Relaxed surfaces of Zn2SnTiN4 (Pmn21)

Miller indices refer to the conventional cell with roughly a = 6.7 Å, b = 5.8 Å, c = 5.4 Å. A slab's termination, or an adsorbate's site, needn't be the most stable one. Unless it was free, the lattice is the bulk crystal's, which may come from another functional.

A (010) slab (16 N, 4 Sn, 4 Ti and 8 Zn atoms), relaxed in r2SCAN:
32
Lattice="5.3462 0 0 0 6.6445 0 0 0 24.2115" pbc="T T F"
N 3.326 1.74 7.387
N 3.326 4.905 7.387
Zn 5.218 1.684 7.661
Zn 5.218 4.96 7.661
Sn 2.691 0 8.213
Ti 2.689 3.322 8.199
N 0.75 3.322 8.295
N 0.621 0 8.392
N 3.283 3.322 10.093
N 3.457 0 10.189
Ti 0.009 0 10.274
Sn 5.341 3.322 10.261
Zn 2.702 1.661 11.109
Zn 2.702 4.983 11.109
N 0.65 1.592 11.153
N 0.65 5.053 11.153
Zn 0.029 1.661 13.103
N 3.323 1.731 13.058
N 3.323 4.914 13.058
Zn 0.029 4.983 13.103
Ti 2.682 3.322 13.938
Sn 2.668 0 13.95
N 0.784 3.322 14.023
N 0.609 0 14.118
N 3.294 3.322 15.82
N 3.423 0 15.917
Ti 0.016 0 16.013
Sn 0.018 3.322 15.998
Zn 2.545 1.638 16.55
Zn 2.545 5.007 16.55
N 0.653 1.583 16.825
N 0.653 5.062 16.825
